Relaxed surfaces of Hg2CuGaTe4 (Pmn21)

Miller indices refer to the conventional cell with roughly a = 8.9 Å, b = 7.6 Å, c = 7.3 Å. A slab's termination, or an adsorbate's site, needn't be the most stable one. Unless it was free, the lattice is the bulk crystal's, which may come from another functional.

A (110) slab (4 Cu, 4 Ga, 8 Hg and 16 Te atoms), relaxed in r2SCAN+rVV10:
32
Lattice="7.283 0 0 0 11.6385 0 0 0 24.7453" pbc="T T F"
Te 1.121 2.725 7.106
Te 4.364 11.429 7.525
Hg 6.927 0.594 7.946
Cu 3.413 2.09 7.885
Te 0.786 6.61 8.339
Te 4.755 4.097 8.668
Ga 0.129 4.169 9.045
Hg 3.409 6.495 9.147
Te 1.059 10.815 9.984
Ga 3.684 10.808 9.958
Hg 0.09 8.202 10.523
Te 4.538 8.407 10.753
Hg 3.634 3.309 11.178
Te 0.83 3.267 11.427
Cu 0.096 0.806 11.685
Te 4.801 0.79 11.707
Te 1.16 7.567 13.038
Cu 3.738 7.55 13.06
Te 4.472 5.09 13.318
Hg 7.276 5.048 13.568
Te 0.896 11.588 13.992
Hg 3.732 0.154 14.223
Ga 0.043 9.187 14.788
Te 4.701 9.18 14.761
Hg 7.051 1.861 15.598
Ga 3.771 4.188 15.7
Te 1.113 4.259 16.077
Te 4.427 1.746 16.406
Hg 3.286 7.763 16.8
Cu 7.054 6.266 16.861
Te 0.723 8.566 17.22
Te 4.762 5.631 17.639

A (110) slab (4 Cu, 4 Ga, 8 Hg and 16 Te atoms), relaxed in r2SCAN+rVV10:
32
Lattice="7.283 0 0 0 11.6385 0 0 0 24.8489" pbc="T T F"
Te 1.107 11.02 6.965
Te 4.444 8.19 7.619
Ga 3.414 10.5 7.902
Te 0.658 3.172 8.245
Hg 7.046 8.942 8.163
Te 4.846 0.759 8.913
Cu 0.2 0.75 8.969
Hg 3.216 3.059 9.088
Cu 3.67 7.587 10.007
Te 1.099 7.535 10.167
Hg 0.057 4.758 10.39
Te 4.48 5.137 10.496
Te 0.887 11.595 11.326
Hg 3.741 0.026 11.51
Te 4.713 9.045 11.846
Ga 0.084 9.141 11.981
Ga 3.725 4.289 12.868
Te 1.071 4.386 13.003
Hg 0.1 1.766 13.339
Te 4.529 1.835 13.522
Te 0.839 8.294 14.353
Hg 3.699 8.672 14.459
Te 4.74 5.895 14.682
Cu 0.029 5.843 14.842
Hg 6.857 10.371 15.761
Te 1.205 1.033 15.936
Cu 3.842 1.041 15.88
Te 4.3 10.258 16.604
Hg 3.404 4.488 16.686
Ga 7.055 2.93 16.947
Te 0.803 5.24 17.23
Te 4.748 2.41 17.884

A (010) slab (4 Cu, 4 Ga, 8 Hg and 16 Te atoms), relaxed in r2SCAN+rVV10:
32
Lattice="7.283 0 0 0 8.7408 0 0 0 26.9813" pbc="T T F"
Te 4.333 2.212 6.942
Te 4.333 6.529 6.942
Hg 6.882 2.253 7.803
Hg 6.882 6.487 7.803
Ga 3.777 0 8.28
Cu 3.831 4.37 8.295
Te 1.11 0 8.483
Te 1.214 4.37 8.622
Te 4.785 0 10.724
Te 4.729 4.37 10.713
Cu 0.078 0 10.827
Ga 0.076 4.37 11.027
Hg 3.64 2.178 12.098
Hg 3.64 6.563 12.098
Te 0.824 2.106 12.156
Te 0.824 6.635 12.156
Te 4.466 2.264 14.825
Te 4.466 6.477 14.825
Hg 7.281 2.192 14.883
Hg 7.281 6.549 14.883
Ga 3.718 0 15.955
Cu 3.72 4.37 16.154
Te 1.088 0 16.268
Te 1.144 4.37 16.257
Te 4.856 0 18.359
Te 4.751 4.37 18.498
Cu 0.19 0 18.686
Ga 0.135 4.37 18.702
Hg 3.24 2.117 19.179
Hg 3.24 6.624 19.179
Te 0.691 2.159 20.04
Te 0.691 6.582 20.04

A (100) slab (4 Cu, 4 Ga, 8 Hg and 16 Te atoms), relaxed in r2SCAN+rVV10 with the first 16 atoms held:
32
Lattice="7.283 0 0 0 7.6846 0 0 0 29.6127" pbc="T T F"
Te 4.736 1.109 11.5
Cu 0.023 1.217 11.5
Ga 3.654 6.398 11.5
Te 1.023 6.557 11.5
Te 0.783 2.461 13.629
Hg 3.6 2.518 13.661
Te 4.424 5.224 13.742
Hg 7.241 5.166 13.71
Te 4.664 1.128 15.871
Ga 0.012 1.286 15.871
Cu 3.664 6.467 15.871
Te 1.095 6.575 15.871
Te 4.424 5.224 18
Hg 7.241 5.166 18.032
Te 0.783 2.461 18.112
Hg 3.6 2.518 18.081
Te 4.708 1.239 6.839
Te 1.112 6.613 6.927
Ga 7.076 0.945 7.745
Cu 3.457 6.949 7.781
Hg 3.601 2.271 9.179
Hg 7.19 5.384 9.156
Te 4.393 5.157 9.302
Te 0.804 2.586 9.458
Ga 3.629 6.395 20.223
Te 4.733 1.11 20.273
Cu 0.04 1.302 20.3
Te 0.989 6.581 20.271
Hg 7.072 4.616 21.834
Hg 3.216 2.803 21.913
Te 4.413 5.263 22.44
Te 0.674 2.188 22.616

A (230) slab (10 Cu, 10 Ga, 20 Hg and 40 Te atoms), relaxed in r2SCAN+rVV10 with the first 32 atoms held:
80
Lattice="7.283 0 0 0 30.3946 0 0 0 25.319" pbc="T T F"
Te 4.736 11.988 11.407
Te 4.664 27.194 11.422
Te 0.783 29.802 11.439
Cu 0.023 12.042 11.5
Te 0.783 14.508 11.496
Hg 3.6 14.564 11.53
Ga 3.654 22.203 11.55
Hg 3.6 29.804 11.505
Hg 7.241 4.519 11.579
Te 4.424 4.575 11.613
Cu 3.664 7.041 11.609
Hg 7.241 19.674 11.604
Ga 0.012 27.274 11.559
Te 1.095 7.095 11.702
Te 4.424 19.675 11.67
Te 1.023 22.283 11.687
Te 4.664 8.227 13.632
Te 0.783 10.834 13.649
Te 4.736 23.415 13.617
Hg 3.6 10.836 13.715
Cu 0.023 23.469 13.71
Te 0.783 25.935 13.706
Hg 3.6 25.991 13.74
Hg 7.241 0.706 13.814
Ga 3.654 3.235 13.76
Ga 0.012 8.307 13.769
Hg 7.241 15.946 13.789
Te 4.424 16.002 13.823
Cu 3.664 18.468 13.819
Te 4.424 0.708 13.88
Te 1.023 3.316 13.896
Te 1.095 18.522 13.912
Te 4.249 11.785 7.127
Te 1.036 30.11 7.091
Te 1.043 14.843 7.19
Te 4.354 27.109 7.184
Hg 6.758 12.656 7.594
Hg 6.935 27.842 7.768
Ga 3.351 29.362 7.849
Cu 3.298 13.985 7.859
Te 0.53 3.232 9.148
Te 4.648 15.75 9.091
Te 4.773 0.672 9.168
Te 0.636 18.436 9.153
Cu 0.121 0.705 9.31
Te 4.282 8.068 9.327
Te 4.256 23.356 9.251
Ga 3.659 10.611 9.408
Te 1.018 10.932 9.395
Ga 0.032 15.892 9.362
Cu 3.736 25.888 9.415
Te 1.117 26.104 9.461
Hg 3.098 2.852 9.8
Hg 3.261 18.025 9.778
Hg 6.856 8.654 9.918
Hg 6.832 23.837 9.881
Hg 3.19 6.673 15.438
Hg 3.214 21.856 15.401
Hg 6.903 12.485 15.541
Hg 6.74 27.658 15.519
Te 4.758 4.406 15.858
Cu 0.095 4.622 15.904
Te 4.66 19.578 15.924
Ga 0.017 19.899 15.911
Ga 3.674 14.618 15.957
Te 0.64 22.442 15.992
Cu 3.763 29.805 16.009
Te 0.614 7.154 16.068
Te 4.278 12.074 16.166
Te 1.007 14.76 16.228
Te 4.171 27.277 16.171
Te 1.132 29.838 16.151
Ga 6.992 1.148 17.47
Cu 6.94 16.525 17.46
Hg 3.294 2.668 17.551
Hg 3.117 17.854 17.725
Te 0.713 3.401 18.135
Te 4.685 15.667 18.129
Te 4.678 0.4 18.228
Te 0.608 18.725 18.192

A (210) slab (6 Cu, 6 Ga, 12 Hg and 24 Te atoms), relaxed in r2SCAN+rVV10:
48
Lattice="7.283 0 0 0 17.6809 0 0 0 23.3216" pbc="T T F"
Te 0.653 7.42 6.909
Te 1.03 3.382 7.006
Te 0.994 12.303 7.059
Te 0.707 16.359 7.094
Hg 3.173 7.641 7.82
Hg 3.316 16.523 7.911
Ga 3.356 3.31 7.98
Cu 3.281 12.011 8.005
Hg 0.263 9.85 8.149
Te 4.675 14.119 8.283
Cu 0.18 5.39 8.387
Te 4.821 5.378 8.381
Hg 0.289 1.107 8.452
Ga 0.064 14.236 8.539
Te 4.564 9.934 8.605
Te 4.603 1.163 8.698
Te 0.864 5.391 10.861
Hg 3.614 14.216 10.934
Te 1.055 10 10.959
Te 1.143 1.185 11.118
Cu 3.722 1.158 11.133
Hg 3.707 5.442 11.08
Ga 3.681 9.86 11.082
Te 0.797 14.212 11.07
Ga 0.04 3.301 12.239
Hg 0.065 7.72 12.242
Cu 0.08 12.004 12.188
Te 4.784 11.976 12.204
Te 4.439 16.631 12.252
Te 4.697 3.162 12.362
Hg 7.255 16.626 12.388
Te 4.505 7.771 12.461
Te 0.962 11.999 14.624
Te 0.923 3.228 14.716
Ga 3.706 16.607 14.782
Te 1.179 7.784 14.94
Cu 3.822 7.772 14.934
Hg 3.931 12.055 14.869
Te 1.034 16.724 15.039
Hg 3.905 3.311 15.173
Cu 6.923 1.15 15.316
Ga 6.998 9.852 15.341
Hg 6.957 14.319 15.41
Hg 6.815 5.521 15.502
Te 4.349 14.483 16.228
Te 4.636 0.858 16.263
Te 4.672 9.78 16.315
Te 4.294 5.742 16.412

A (100) slab (8 Cu, 8 Ga, 16 Hg and 32 Te atoms), relaxed in r2SCAN+rVV10:
64
Lattice="7.283 0 0 0 15.3692 0 0 0 31.8542" pbc="T T F"
Te 0.726 9.787 7.077
Te 4.458 12.846 7.216
Hg 3.254 10.419 7.804
Hg 7.122 12.229 7.807
Te 4.665 1.175 9.047
Te 1.087 6.35 9.117
Te 1.068 14.317 9.19
Te 4.868 8.691 9.359
Cu 0.236 8.769 9.383
Ga 3.738 14.131 9.38
Cu 6.954 0.897 9.986
Ga 3.403 6.697 10.075
Hg 3.557 2.189 11.348
Hg 7.252 5.347 11.446
Te 0.846 10.162 11.461
Hg 3.687 10.238 11.525
Hg 0.031 12.937 11.463
Te 0.77 2.496 11.581
Te 4.481 12.944 11.622
Te 4.462 5.051 11.732
Te 4.676 1.146 13.739
Cu 3.698 6.479 13.74
Te 1.123 6.583 13.712
Te 4.709 8.827 13.741
Ga 0.068 8.996 13.706
Te 1.113 14.228 13.735
Cu 3.684 14.17 13.741
Ga 0.031 1.261 13.77
Hg 3.613 2.546 15.945
Te 4.454 5.247 15.883
Hg 7.273 5.163 15.879
Hg 7.254 12.823 15.91
Te 4.439 12.915 15.856
Te 0.798 2.454 15.999
Te 0.812 10.123 15.971
Hg 3.632 10.207 15.976
Te 4.754 1.141 18.119
Cu 0.043 1.199 18.113
Ga 3.709 6.373 18.148
Te 1.068 6.543 18.113
Te 4.765 8.786 18.142
Cu 0.056 8.89 18.114
Ga 3.672 14.108 18.084
Te 1.034 14.224 18.116
Te 0.82 10.318 20.122
Te 0.839 2.426 20.232
Hg 0.045 5.131 20.329
Te 4.412 12.874 20.274
Hg 3.672 2.432 20.391
Te 4.487 5.208 20.393
Hg 3.611 10.022 20.408
Hg 7.198 13.181 20.506
Ga 7.045 8.672 21.779
Cu 3.312 14.472 21.868
Ga 0.097 1.239 22.474
Cu 3.877 6.601 22.472
Te 1.226 6.679 22.496
Te 4.709 1.052 22.664
Te 4.729 9.019 22.738
Te 1.023 14.195 22.808
Hg 3.481 3.14 24.047
Hg 6.895 4.95 24.05
Te 0.817 2.524 24.638
Te 4.367 5.582 24.777
